Relaxed structures from a DFT study of Cl on O's site in a stack of amorphous HfO2 and amorphous SiO2 between TiN(001) electrodes with 1.7 more O per nm²

They can include metastable forms and reference structures, such as a clean host or a free molecule. Learned potentials proposed many of the starting structures, and made any amorphous part.

A periodic cell (ClHf35N65O121Si24Ti65), relaxed in r2SCAN:
311
Lattice="10.79 0 0 0 10.79 0 -0.2897 2.055 31.5144" pbc="T T T"
N 6.377 0.278 0.025
N 3.926 1.925 0.034
N 5.529 4.398 0.001
N 7.179 6.861 0.043
N 4.679 8.534 0.035
N 8.854 9.395 0.013
N 2.241 10.207 0.018
Ti 5.955 2.311 0.147
N 8.051 2.724 0.081
Ti 3.482 3.997 0.125
N 9.694 5.26 0.051
Ti 0.998 5.675 0.114
Ti 5.109 6.475 0.123
Ti 2.643 8.124 0.119
Ti 4.305 10.613 0.061
N 0.146 9.81 2.046
Ti 6.407 0.244 2.124
N 8.467 0.671 2.077
Ti 10.542 1.082 2.06
N 1.807 1.497 2.06
Ti 3.857 1.888 2.115
N 5.971 2.321 2.11
Ti 8.1 2.73 2.096
N 10.121 3.158 2.063
Ti 1.364 3.522 2.11
N 3.47 3.984 2.101
Ti 5.59 4.407 2.145
N 7.623 4.807 2.079
Ti 9.658 5.226 2.094
N 0.972 5.646 2.081
Ti 3.05 6.06 2.101
N 5.135 6.48 2.1
Ti 7.235 6.905 2.095
N 9.276 7.314 2.058
Ti 0.514 7.753 2.108
N 2.628 8.145 2.093
Ti 4.734 8.57 2.131
N 6.801 8.968 2.069
Ti 8.867 9.397 2.081
Ti 2.204 10.253 2.092
N 4.307 10.628 2.102
N 10.532 1.088 4.211
N 3.88 1.911 4.24
Ti 5.968 2.312 4.203
N 8.042 2.739 4.229
N 1.39 3.567 4.206
Ti 3.464 3.986 4.203
N 5.55 4.399 4.223
Ti 7.623 4.808 4.242
N 9.692 5.228 4.191
Ti 0.994 5.65 4.174
N 3.054 6.063 4.233
Ti 5.116 6.479 4.192
N 7.205 6.887 4.218
Ti 9.283 7.307 4.234
N 0.567 7.731 4.186
Ti 2.638 8.138 4.205
N 4.725 8.554 4.226
Ti 6.807 8.976 4.201
N 8.87 9.388 4.182
Ti 0.151 9.814 4.214
N 2.225 10.221 4.238
Ti 4.303 10.633 4.227
N 6.388 11.037 4.225
Ti 8.455 0.673 4.271
Ti 1.817 1.497 4.268
Ti 10.107 3.146 4.256
Ti 10.537 1.077 6.342
N 5.96 2.319 6.326
Ti 1.373 3.571 6.314
N 3.46 3.99 6.317
Ti 5.548 4.403 6.299
N 7.615 4.811 6.342
Ti 9.688 5.217 6.281
N 0.978 5.65 6.322
N 5.129 6.475 6.311
N 9.282 7.303 6.26
Ti 0.587 7.736 6.269
N 2.652 8.143 6.319
Ti 4.736 8.549 6.316
Ti 8.879 9.391 6.285
N 0.157 9.804 6.34
N 4.311 10.622 6.349
Ti 6.384 11.018 6.327
N 8.455 0.669 6.355
N 1.808 1.5 6.359
Ti 3.885 1.917 6.4
Ti 8.022 2.75 6.376
N 10.101 3.149 6.365
Ti 3.072 6.071 6.393
Ti 7.176 6.877 6.361
N 6.806 8.964 6.365
Ti 2.23 10.214 6.393
Ti 9.339 7.3 8.221
Ti 8.432 0.615 8.421
Ti 1.751 1.571 8.415
Ti 5.958 2.336 8.405
Ti 10.108 3.206 8.407
N 1.356 3.595 8.434
Ti 3.444 4.016 8.37
N 5.524 4.406 8.363
Ti 7.604 4.789 8.425
N 9.69 5.226 8.369
Ti 0.928 5.652 8.414
Ti 5.114 6.488 8.387
N 0.572 7.723 8.353
Ti 2.627 8.114 8.396
N 4.753 8.556 8.407
N 8.89 9.367 8.367
Ti 0.111 9.75 8.423
Ti 4.402 10.549 8.364
N 10.537 1.082 8.53
N 3.873 1.903 8.519
N 3.041 6.063 8.542
N 7.21 6.878 8.545
Ti 6.855 9.003 8.517
N 6.385 11.024 8.454
N 8.034 2.739 8.606
N 2.277 10.215 8.685
O 5.885 2.455 10.464
O 7.593 4.783 10.511
O 2.747 8.066 10.494
O 0.2 9.874 10.461
O 8.538 11.454 10.485
O 1.711 1.799 10.578
O 3.143 3.972 10.615
O 1.039 5.66 10.607
O 5.085 6.433 10.562
Cl 9.463 7.262 10.561
O 7.167 8.859 10.623
Hf 3.92 2.069 10.65
O 10.115 3.008 10.729
Hf 3.125 6.102 10.72
Hf 6.99 6.747 10.732
Hf 7.807 2.77 10.901
Hf 2.222 9.898 10.868
Hf 10.596 0.951 11.091
O 4.066 10.804 11.174
Hf 1.058 3.84 11.447
Hf 7.989 10.109 12.054
O 6.875 1.066 12.494
O 1.379 10.993 12.486
Hf 10.561 6.99 12.587
O 9.465 0.968 12.744
O 4.07 2.078 12.71
O 2.736 5.415 12.743
O 1.458 7.888 12.737
O 8.031 3.414 12.875
O 10.618 4.945 12.869
O 7.234 6.6 12.861
O 9.43 8.764 12.952
O 6.231 9.457 12.969
O 5.24 4.407 13.103
Hf 4.992 11.088 13.176
O 1.576 2.951 13.343
O 4.386 7.611 13.71
Hf 3.529 3.762 13.842
Hf 6.929 4.779 13.869
Hf 8.076 1.714 14.135
Hf 2.616 6.996 14.082
Hf 6.266 7.875 14.218
Hf 1.847 1.004 14.267
O 3.398 10.33 14.301
O 10.194 6.858 14.548
O 8.253 10.401 14.491
Hf 10.57 4.657 14.862
O 5.963 11.595 14.949
O 9.758 2.78 15.02
Hf 9.83 9.033 14.954
O 3.523 2.033 15.058
O 0.248 10.747 15.055
O 1.687 5.459 15.198
O 6.772 3.177 15.257
O 6.155 6.128 15.267
O 1.718 8.384 15.428
O 7.982 8.154 15.623
O 4.238 4.245 15.732
O 8.536 5.028 15.652
O 5.495 9.056 15.805
Hf 3.517 9.289 16.157
O 8.187 1.43 16.318
O 1.286 2.099 16.255
Hf 5.057 2.243 16.267
O 3.477 7.019 16.331
Hf 7.11 10.287 16.279
Hf 10.268 1.173 16.556
Hf 5.006 5.723 16.837
O 10.322 7.935 16.825
O -0.142 5.411 16.908
Hf 1.361 6.848 16.862
O 9.228 10.124 16.946
Hf 8.065 3.389 17.009
Hf 8.657 6.666 16.953
O 3.169 10.988 16.977
O 6.028 11.566 17.53
O 6.124 3.989 17.567
O 9.891 2.826 17.762
O 6.726 6.774 17.75
Hf 2.193 1.651 18.017
O 4.064 2.612 18.136
O 0.519 11.116 18.146
O 1.497 8.522 18.227
O 7.009 9.385 18.197
O 8.623 4.961 18.389
O 4.126 9.032 18.496
Hf 10.309 9.267 18.454
Hf 0.03 4.341 18.699
O 1.577 5.835 18.679
O 4.402 6.29 18.707
O 7.468 2.259 19.005
O 9.125 7.492 19.049
O 1.482 3.166 19.149
Hf 5.728 7.97 19.056
Hf 7.017 11.064 19.31
Hf 5.704 3.172 19.35
Hf 2.538 9.256 19.742
O 8.997 10.433 19.932
O 2.743 11.384 19.893
Hf 2.924 5.823 20.14
Hf 8.373 5.983 20.175
O 5.347 12.082 20.164
O 0.457 9.395 20.421
O 6.984 4.349 20.613
O 4.535 4.572 20.648
O 10.127 4.839 20.629
O 6.26 6.723 20.647
O 6.292 9.448 20.598
O 3.107 7.672 20.723
Si 3.933 11.761 20.917
Si 10.002 10.125 21.204
Si 5.851 5.288 21.331
O 1.699 5.244 21.612
O 4.143 10.31 21.642
O 3.76 2.203 21.944
Si 0.287 4.622 22.02
Si 5.691 9.861 22.04
O 10.534 11.428 21.96
O 8.351 6.272 22.099
O 9.28 9.137 22.27
O 0.417 3.054 22.353
O 6.528 11.176 22.512
O 5.714 5.229 22.917
Si 0.451 1.61 23.034
O 5.639 8.768 23.212
O 10.344 5.257 23.314
O 1.983 11.923 23.316
Si 3.367 1.928 23.527
O 6.566 2.835 23.532
Si 8.894 5.948 23.571
O 0.629 8.508 23.597
Si 9.804 8.708 23.762
Si 6.228 12.075 23.855
O 3.183 9.22 24.003
Si 6.396 4.348 24.119
O 4.623 11.886 24.133
O 9.094 7.371 24.304
O 7.85 5.006 24.391
O 3.18 3.22 24.466
Si 4.61 8.588 24.453
O 10.525 12.274 24.472
Si 1.754 8.915 24.698
O 4.324 7.029 24.774
O 9.544 9.883 24.826
O 7.094 11.489 25.037
O 5.395 4.292 25.389
O 1.252 10.247 25.443
Si -0.206 10.962 25.453
O 1.952 7.687 25.738
Si 3.843 3.947 25.78
O 5.133 9.219 25.848
Si 3.285 6.816 26.03
O 2.956 5.264 26.063
Si 7.168 11.589 26.664
O 7.888 2.215 26.939
O 10.257 11.36 26.945
O 7.871 10.209 27.131
O 3.759 3.149 27.162
O 5.633 11.748 27.175
O 3.998 7.397 27.372
Si 4.919 8.745 27.416
O 8.212 4.812 27.567
O 8.669 7.498 27.587
O 1.708 12.45 27.622
O 10.191 3.025 27.814
Si 8.589 3.273 27.961
Si 0.129 12.381 28.025
O 6.318 8.474 28.128
Si 7.909 8.882 28.092
O 4.165 9.912 28.267
Si 2.828 2.559 28.368
Si 8.533 6.124 28.507
Si 5.007 11.29 28.599
O 3.933 12.404 29.198
O 8.09 2.909 29.448
O 2.079 3.525 29.392
O 9.797 5.639 29.418
O 8.673 9.285 29.449
O 7.334 6.497 29.533
O -0.079 11.808 29.489
O 6.245 11.058 29.561
Ti 9.884 5.254 31.244
Ti 8.145 2.758 31.27
Ti 1.604 3.569 31.265
Ti 7.282 6.833 31.346
Ti 8.952 9.34 31.263
Ti -0.136 11.836 31.336
Ti 6.499 11.051 31.429
N 10.265 3.178 31.487
N 1.128 5.628 31.485
N 2.765 8.118 31.467
N 0.272 9.76 31.497

A periodic cell (ClHf35N65O121Si24Ti65), relaxed in r2SCAN:
311
Lattice="10.79 0 0 0 10.79 0 -0.2897 2.055 31.5144" pbc="T T T"
N 6.4 0.238 0.005
N 3.95 1.886 0.005
N 9.713 5.223 0.028
N 7.202 6.828 0.021
N 4.7 8.495 0.011
Ti 4.322 10.578 0.036
Ti 5.979 2.273 0.119
N 8.072 2.688 0.058
Ti 3.503 3.957 0.094
Ti 1.016 5.635 0.089
Ti 5.132 6.436 0.097
Ti 2.662 8.084 0.092
Ti 10.562 1.04 2.031
N 1.828 1.456 2.025
N 10.142 3.117 2.041
N 9.298 7.273 2.049
N 0.167 9.767 2.033
Ti 6.431 0.203 2.098
N 8.49 0.628 2.056
Ti 3.88 1.848 2.085
N 5.995 2.28 2.081
Ti 8.126 2.691 2.076
Ti 1.383 3.483 2.083
N 3.493 3.942 2.067
Ti 5.613 4.366 2.116
N 7.646 4.767 2.058
Ti 9.679 5.189 2.074
N 0.993 5.606 2.056
Ti 3.074 6.019 2.074
N 5.158 6.438 2.072
Ti 7.259 6.863 2.074
Ti 0.533 7.707 2.087
N 2.649 8.102 2.062
Ti 4.76 8.529 2.105
N 6.825 8.927 2.051
Ti 8.89 9.352 2.062
Ti 2.224 10.208 2.067
N 4.329 10.587 2.073
Ti 8.484 0.629 4.249
N 10.556 1.042 4.187
Ti 1.839 1.446 4.226
N 3.906 1.867 4.2
Ti 5.995 2.269 4.178
N 8.068 2.695 4.205
Ti 10.132 3.106 4.233
N 1.414 3.521 4.172
Ti 3.487 3.942 4.163
N 5.575 4.355 4.192
Ti 7.652 4.766 4.219
N 9.716 5.186 4.178
Ti 1.01 5.608 4.151
N 3.078 6.018 4.196
Ti 5.148 6.434 4.16
N 7.234 6.843 4.204
Ti 9.306 7.261 4.228
N 0.588 7.685 4.175
Ti 2.657 8.094 4.176
N 4.749 8.508 4.19
Ti 6.835 8.93 4.192
N 8.896 9.341 4.176
Ti 0.172 9.762 4.207
N 2.248 10.175 4.201
Ti 4.33 10.589 4.187
N 6.416 10.993 4.196
N 8.487 0.622 6.335
Ti 10.561 1.029 6.326
N 1.836 1.448 6.314
Ti 3.913 1.881 6.344
N 5.989 2.275 6.294
Ti 8.052 2.704 6.346
N 10.129 3.103 6.343
Ti 1.403 3.517 6.269
N 3.488 3.943 6.272
Ti 5.576 4.361 6.267
N 7.645 4.763 6.327
Ti 9.715 5.172 6.272
N 1.002 5.6 6.29
Ti 3.097 6.014 6.338
N 5.158 6.428 6.274
N 9.308 7.255 6.304
Ti 0.603 7.685 6.269
N 2.676 8.096 6.277
Ti 4.764 8.495 6.269
N 6.837 8.916 6.338
Ti 8.909 9.339 6.293
N 0.179 9.752 6.322
Ti 2.251 10.164 6.341
N 4.34 10.579 6.297
Ti 6.426 10.977 6.293
Ti 7.211 6.829 6.356
Ti 3.459 3.954 8.334
N 5.549 4.359 8.322
Ti 5.159 6.442 8.346
Ti 9.365 7.237 8.291
Ti 2.666 8.094 8.349
Ti 4.426 10.52 8.286
Ti 8.463 0.587 8.396
Ti 1.789 1.481 8.37
Ti 5.998 2.287 8.368
Ti 10.165 3.153 8.385
N 1.4 3.523 8.362
Ti 7.624 4.728 8.416
N 9.723 5.167 8.361
Ti 0.958 5.597 8.372
N 0.587 7.673 8.387
N 4.787 8.518 8.353
Ti 6.867 8.956 8.438
N 8.921 9.317 8.396
Ti 0.148 9.706 8.378
N 6.412 10.979 8.423
N 10.563 1.029 8.549
N 3.911 1.855 8.465
N 3.076 6.019 8.453
N 8.071 2.699 8.595
N 7.247 6.833 8.554
N 2.305 10.15 8.601
O 2.816 8.075 10.332
O 1.869 1.374 10.435
O 5.901 2.393 10.405
O 8.527 0.686 10.471
O 3.195 3.956 10.523
O 7.502 4.713 10.481
O 1.093 5.649 10.498
O 5.093 6.407 10.522
Hf 3.905 2.086 10.615
Hf 3.141 6.059 10.592
O 7.159 8.807 10.627
O 0.214 9.793 10.589
Hf 6.975 6.721 10.737
O 10.286 3.052 10.769
Cl 9.474 6.538 10.884
Hf 2.368 9.986 10.884
Hf 7.765 2.751 10.976
Hf 10.607 1.032 11.133
O 4.134 10.843 11.346
Hf 0.863 4.184 11.792
Hf -0.097 8.26 11.922
Hf 7.7 10.239 11.926
O 1.808 8.593 12.412
O 6.775 1.221 12.504
O 4.032 2.305 12.643
O 2.602 5.482 12.643
O 1.273 11.222 12.59
O 9.378 1.282 12.7
O 9.254 9.264 12.761
O 7.958 3.519 12.896
O 7.081 6.718 12.884
O 6.073 9.599 13.053
O 10.551 4.842 13.242
O 5.307 4.596 13.27
Hf 4.873 11.332 13.329
O 1.576 3.069 13.63
O -0.028 7.614 13.834
Hf 3.605 3.946 13.888
Hf 2.197 7.236 13.854
Hf 7.079 4.939 13.979
O 4.107 7.612 13.958
Hf 7.996 1.79 14.167
Hf 6.012 7.932 14.193
O 3.366 10.348 14.316
Hf 1.872 0.984 14.418
O 8.303 10.578 14.594
Hf 9.792 9.106 14.899
O 3.697 2.038 14.96
Hf 0.312 4.104 14.993
O 6.037 11.676 15.006
O 1.816 5.623 15.114
O 0.247 10.763 15.139
O 9.584 2.754 15.21
O 6.804 3.257 15.31
O 6.137 6.243 15.38
O 7.965 8.199 15.482
O 1.785 8.39 15.508
O 8.507 5.164 15.732
O 4.187 4.27 15.838
O 5.478 9.113 15.837
O 1.205 2.277 16.193
Hf 3.502 9.244 16.235
Hf 5.124 2.318 16.323
Hf 7.091 10.318 16.31
Hf 10.163 1.151 16.641
O 8.103 1.436 16.588
O 3.477 7.087 16.691
O 10.283 7.758 16.694
O 0.165 5.082 16.843
Hf 4.969 5.766 16.919
Hf 1.415 6.777 16.869
Hf 8.463 6.764 16.926
O 9.242 10.045 16.931
O 2.961 11.022 16.851
Hf 8.134 3.48 17.04
O 6.144 4.019 17.611
O 5.909 11.553 17.57
O 6.661 6.841 17.847
O 9.881 2.794 17.893
Hf 2.167 1.682 18.025
O 4.041 2.629 18.141
O 1.429 8.532 18.22
O 6.984 9.405 18.214
O 0.494 11.157 18.158
O 8.712 5.06 18.38
Hf 10.277 9.201 18.446
O 4.069 9.115 18.497
Hf 0.058 4.341 18.741
O 1.535 5.91 18.785
O 4.446 6.252 18.857
O 7.412 2.302 19.105
O 9.1 7.574 19.062
Hf 5.652 8.028 19.134
O 1.523 3.185 19.196
Hf 6.965 11.118 19.316
Hf 5.676 3.235 19.402
Hf 2.463 9.29 19.739
O 8.964 10.466 19.91
O 2.712 11.416 19.865
O 5.296 1.345 20.185
Hf 2.91 5.862 20.217
Hf 8.385 6.04 20.201
O 0.414 9.423 20.412
O 6.979 4.454 20.595
O 6.235 9.514 20.607
O 10.13 4.908 20.671
O 6.25 6.818 20.729
O 3.103 7.74 20.729
O 4.527 4.599 20.759
Si 3.881 11.803 20.916
Si 9.955 10.164 21.185
Si 5.85 5.364 21.37
O 1.699 5.278 21.697
O 4.086 10.36 21.655
O 3.685 2.241 21.941
O 10.501 11.455 21.955
Si 0.273 4.663 22.066
O 8.353 6.289 22.128
Si 5.635 9.915 22.052
O 9.246 9.163 22.252
O 0.377 3.084 22.36
O 6.486 11.222 22.512
Si 0.412 1.638 23.037
O 5.746 5.288 22.958
O 5.599 8.806 23.207
O 1.942 11.951 23.331
O 10.335 5.285 23.369
Si 3.325 1.962 23.529
O 6.551 2.869 23.551
Si 8.882 5.972 23.608
O 0.595 8.522 23.584
Si 9.771 8.736 23.745
Si 6.196 12.111 23.861
O 3.15 9.235 24.001
O 4.589 11.927 24.131
Si 6.393 4.379 24.151
O 9.061 7.41 24.315
O 7.851 5.024 24.435
O 3.152 3.256 24.466
Si 4.577 8.603 24.451
O 10.488 12.302 24.475
Si 1.719 8.925 24.688
O 4.287 7.043 24.766
O 9.512 9.916 24.801
O 7.064 11.492 25.026
O 5.375 4.317 25.406
O 1.221 10.259 25.428
Si -0.234 10.98 25.441
O 1.917 7.697 25.73
Si 3.822 3.965 25.785
O 5.11 9.224 25.844
Si 3.252 6.829 26.026
O 2.93 5.276 26.078
Si 7.161 11.576 26.652
O 7.895 2.195 26.925
O 10.242 11.353 26.942
O 7.857 10.188 27.108
O 3.748 3.147 27.155
O 5.629 11.745 27.168
O 3.971 7.405 27.365
Si 4.908 8.74 27.41
O 8.215 4.787 27.55
O 8.662 7.475 27.561
O 1.714 12.424 27.613
O 10.201 3.01 27.806
Si 8.597 3.251 27.948
Si 0.134 12.364 28.017
O 6.311 8.452 28.11
Si 7.903 8.86 28.07
O 4.165 9.907 28.27
Si 2.828 2.541 28.358
Si 8.538 6.102 28.485
Si 5.013 11.281 28.593
O 3.943 12.397 29.19
O 8.101 2.879 29.433
O 2.074 3.502 29.381
O 9.807 5.617 29.392
O 8.678 9.258 29.423
O 7.342 6.473 29.514
O 6.261 11.038 29.54
O -0.073 11.779 29.475
Ti 9.899 5.223 31.215
Ti 8.966 9.303 31.236
Ti 8.169 2.721 31.255
Ti 1.612 3.534 31.256
Ti 7.304 6.795 31.33
Ti -0.112 11.792 31.319
N 2.784 8.078 31.438
Ti 6.521 11.012 31.404
N 10.283 3.14 31.466
N 1.145 5.593 31.456
N 5.26 6.415 31.489
N 0.29 9.723 31.475
N 8.584 11.407 31.511
N 1.969 12.218 31.505

A periodic cell (ClHf35N65O121Si24Ti65), relaxed in r2SCAN:
311
Lattice="10.79 0 0 0 10.79 0 -0.2897 2.055 31.5144" pbc="T T T"
N 6.415 0.269 -0.002
N 9.731 5.249 0.017
N 7.217 6.854 0.013
N 4.716 8.523 0.005
Ti 4.336 10.606 0.021
Ti 5.993 2.302 0.108
N 8.087 2.715 0.051
Ti 3.519 3.986 0.083
Ti 1.033 5.665 0.076
Ti 5.148 6.466 0.083
Ti 2.682 8.117 0.082
N 8.505 0.661 2.043
Ti 10.573 1.078 2.018
N 1.844 1.489 2.014
N 10.158 3.151 2.03
N 7.661 4.798 2.047
N 1.01 5.637 2.04
N 9.314 7.303 2.032
N 2.666 8.133 2.049
N 6.84 8.958 2.036
N 0.182 9.799 2.013
Ti 6.449 0.236 2.092
Ti 3.897 1.886 2.072
N 6.01 2.314 2.071
Ti 8.14 2.723 2.068
Ti 1.401 3.516 2.072
N 3.509 3.974 2.06
Ti 5.626 4.399 2.104
Ti 9.695 5.218 2.06
Ti 3.093 6.048 2.066
N 5.176 6.47 2.064
Ti 7.276 6.893 2.061
Ti 0.547 7.732 2.074
Ti 4.78 8.558 2.093
Ti 8.903 9.384 2.055
Ti 2.238 10.243 2.066
N 4.345 10.619 2.058
Ti 1.026 5.644 4.129
Ti 8.496 0.666 4.233
N 10.569 1.078 4.17
Ti 1.854 1.487 4.204
N 3.921 1.901 4.193
Ti 6.008 2.306 4.168
N 8.082 2.729 4.191
Ti 10.144 3.142 4.223
N 1.43 3.559 4.164
Ti 3.508 3.976 4.158
N 5.591 4.389 4.187
Ti 7.667 4.799 4.208
N 9.733 5.219 4.16
N 3.094 6.054 4.188
Ti 5.164 6.467 4.161
N 7.249 6.878 4.188
Ti 9.322 7.293 4.212
N 0.606 7.72 4.152
Ti 2.679 8.126 4.161
N 4.766 8.543 4.183
Ti 6.849 8.962 4.165
N 8.91 9.377 4.159
Ti 0.185 9.796 4.167
N 2.263 10.211 4.171
Ti 4.347 10.625 4.173
N 6.428 11.027 4.186
Ti 0.628 7.726 6.237
N 8.498 0.658 6.322
Ti 10.573 1.064 6.307
N 1.846 1.491 6.308
Ti 3.919 1.924 6.343
N 6.002 2.307 6.293
Ti 8.065 2.733 6.321
N 10.141 3.139 6.332
Ti 1.416 3.561 6.261
N 3.505 3.981 6.274
Ti 5.591 4.398 6.269
N 7.662 4.799 6.319
Ti 9.737 5.21 6.255
N 1.022 5.641 6.28
Ti 3.115 6.043 6.327
N 5.173 6.463 6.271
Ti 7.228 6.875 6.345
N 9.327 7.294 6.258
N 2.696 8.133 6.282
Ti 4.783 8.527 6.268
N 6.849 8.954 6.338
Ti 8.915 9.381 6.263
N 0.198 9.791 6.307
Ti 2.261 10.211 6.274
N 4.349 10.616 6.294
Ti 6.439 11.003 6.278
Ti 9.386 7.292 8.246
N 1.409 3.576 8.327
N 5.571 4.39 8.32
N 9.744 5.212 8.342
Ti 5.173 6.483 8.344
N 0.628 7.719 8.311
N 8.939 9.362 8.342
Ti 4.376 10.546 8.283
Ti 8.486 0.612 8.403
Ti 1.797 1.51 8.373
Ti 5.998 2.309 8.389
Ti 10.153 3.193 8.38
Ti 3.49 3.981 8.35
Ti 7.665 4.747 8.419
Ti 0.981 5.635 8.397
Ti 2.668 8.172 8.381
N 4.79 8.561 8.354
Ti 0.217 9.754 8.404
N 2.295 10.212 8.396
N 6.411 11.006 8.397
N 10.571 1.07 8.496
N 3.907 1.88 8.482
N 8.071 2.717 8.548
N 3.105 6.06 8.46
N 7.262 6.872 8.503
Ti 6.874 9.021 8.515
O 5.91 2.377 10.372
O 1.162 5.55 10.385
O 2.787 8.073 10.408
O 0.42 9.918 10.435
O 8.534 11.431 10.434
O 1.708 1.886 10.539
O 3.272 3.969 10.508
O 7.648 4.757 10.481
O 5.146 6.445 10.489
Hf 3.866 2.005 10.65
Hf 7.059 6.743 10.641
Cl 9.677 7.259 10.624
O 7.172 8.852 10.584
O 10.117 3.02 10.722
Hf 3.174 6.092 10.654
Hf 7.793 2.694 10.987
Hf 10.616 0.976 11.063
O 3.849 10.803 11.394
Hf 1.062 3.904 11.491
Hf 2.07 9.607 11.538
Hf 7.895 10.129 12.085
O 6.819 1.085 12.489
O 4.322 2.302 12.591
O 2.722 5.455 12.632
O 1.179 11.169 12.574
O 9.347 1.009 12.663
O 1.308 8.17 12.662
O -0.063 5.04 12.835
O 7.281 6.705 12.836
O 7.898 3.4 12.887
Hf 9.425 6.638 12.92
O 9.173 8.762 13.037
O 6.105 9.515 12.994
O 5.325 4.696 13.203
O 1.714 2.989 13.301
Hf 4.909 11.253 13.264
Hf 3.667 3.884 13.786
Hf 2.217 7.029 13.921
O 4.072 7.691 13.881
Hf 7.092 4.841 14.085
Hf 8.043 1.734 14.176
Hf 6 7.899 14.2
O 3.234 10.348 14.206
Hf 1.791 1.157 14.361
O 8.24 10.476 14.539
O 10.247 6.985 14.655
O 3.659 1.991 14.867
O 9.773 2.76 14.933
Hf 10.37 4.704 14.896
Hf 9.8 9.069 14.993
O 5.978 11.611 14.998
O 0.209 10.783 15.089
O 1.574 5.55 15.189
O 6.73 3.189 15.345
O 6.078 6.213 15.315
O 1.627 8.395 15.441
O 7.936 8.188 15.664
O 4.173 4.231 15.786
O 5.436 9.093 15.776
O 8.405 5.011 15.908
Hf 3.423 9.272 16.029
O 1.311 2.097 16.259
Hf 5.022 2.251 16.302
Hf 7.09 10.283 16.292
O 8.181 1.478 16.358
O 3.417 7.095 16.542
Hf 10.231 1.199 16.577
Hf 4.918 5.763 16.882
Hf 1.316 6.863 16.884
O 10.269 7.98 16.905
O 3.161 10.987 16.904
O 10.587 5.446 16.971
O 9.189 10.167 16.994
Hf 8.591 6.724 17.075
Hf 7.969 3.367 17.197
O 6.026 11.595 17.552
O 6.031 4.021 17.664
O 9.874 2.863 17.761
O 6.654 6.785 17.792
Hf 2.17 1.615 18.057
O 4.024 2.575 18.174
O 6.958 9.389 18.223
O 0.483 11.138 18.169
O 1.454 8.546 18.285
O 8.601 4.96 18.524
Hf 10.281 9.298 18.503
Hf 0.001 4.372 18.736
O 1.54 5.846 18.728
O 4.112 9.072 18.66
O 4.388 6.269 18.81
O 7.412 2.291 19.069
O 1.45 3.154 19.134
O 9.049 7.516 19.12
Hf 5.691 7.971 19.128
Hf 6.975 11.062 19.335
Hf 5.621 3.19 19.428
Hf 2.498 9.228 19.816
O 2.693 11.371 19.935
O 8.948 10.462 19.985
Hf 2.883 5.816 20.192
O 5.303 12.066 20.186
Hf 8.349 5.989 20.268
O 0.398 9.405 20.475
O 6.293 9.451 20.643
O 6.945 4.354 20.684
O 4.499 4.566 20.738
O 10.123 4.863 20.697
O 6.235 6.734 20.73
O 3.025 7.644 20.82
Si 3.896 11.737 20.945
Si 9.943 10.124 21.257
Si 5.819 5.298 21.399
O 1.701 5.199 21.689
O 4.119 10.296 21.681
O 3.729 2.188 21.964
O 10.476 11.41 22.041
Si 0.272 4.616 22.081
Si 5.674 9.863 22.071
O 8.329 6.256 22.194
O 9.229 9.116 22.314
O 0.363 3.04 22.396
O 6.496 11.192 22.527
O 5.702 5.248 22.989
Si 0.416 1.605 23.084
O 5.63 8.774 23.248
O 10.344 5.248 23.39
O 1.954 11.926 23.354
Si 3.34 1.931 23.549
O 6.545 2.842 23.566
O 0.603 8.494 23.621
Si 8.892 5.93 23.652
Si 9.778 8.691 23.796
Si 6.199 12.083 23.87
O 3.164 9.204 24.025
Si 6.389 4.351 24.168
O 4.598 11.894 24.163
O 9.089 7.359 24.378
O 3.167 3.235 24.477
O 7.847 4.985 24.469
Si 4.593 8.581 24.477
O 10.512 12.276 24.535
Si 1.733 8.897 24.715
O 4.312 7.022 24.809
O 9.526 9.876 24.853
O 7.078 11.475 25.034
O 5.387 4.29 25.436
O 1.24 10.229 25.465
Si -0.218 10.943 25.48
Si 3.832 3.947 25.794
O 1.934 7.675 25.763
O 5.114 9.214 25.873
O 2.943 5.257 26.104
Si 3.269 6.81 26.059
Si 7.162 11.576 26.654
O 7.895 2.196 26.928
O 10.252 11.319 26.981
O 7.857 10.193 27.119
O 3.76 3.128 27.165
O 5.629 11.745 27.171
O 3.982 7.393 27.403
Si 4.913 8.732 27.435
O 8.232 4.796 27.541
O 8.669 7.487 27.557
O 1.722 12.417 27.622
O 10.21 3.009 27.785
Si 8.609 3.257 27.933
Si 0.142 12.365 28.016
O 6.319 8.457 28.139
Si 7.909 8.866 28.071
O 4.175 9.904 28.297
Si 2.834 2.539 28.363
Si 8.551 6.111 28.473
Si 5.02 11.285 28.598
O 3.949 12.399 29.203
O 8.121 2.901 29.427
O 2.08 3.511 29.377
O 9.825 5.635 29.379
O 8.697 9.27 29.418
O 7.359 6.478 29.509
O 6.276 11.06 29.54
O -0.063 11.811 29.488
Ti 8.184 2.752 31.243
Ti 1.63 3.561 31.249
Ti 9.92 5.251 31.199
Ti 8.984 9.33 31.224
Ti 7.319 6.821 31.319
Ti -0.103 11.818 31.32
N 1.162 5.622 31.443
N 2.802 8.109 31.43
Ti 6.542 11.043 31.398
N 10.297 3.174 31.462
N 3.676 3.972 31.508
N 5.276 6.446 31.48
N 0.307 9.751 31.467
N 8.599 11.436 31.5
N 1.991 12.247 31.499
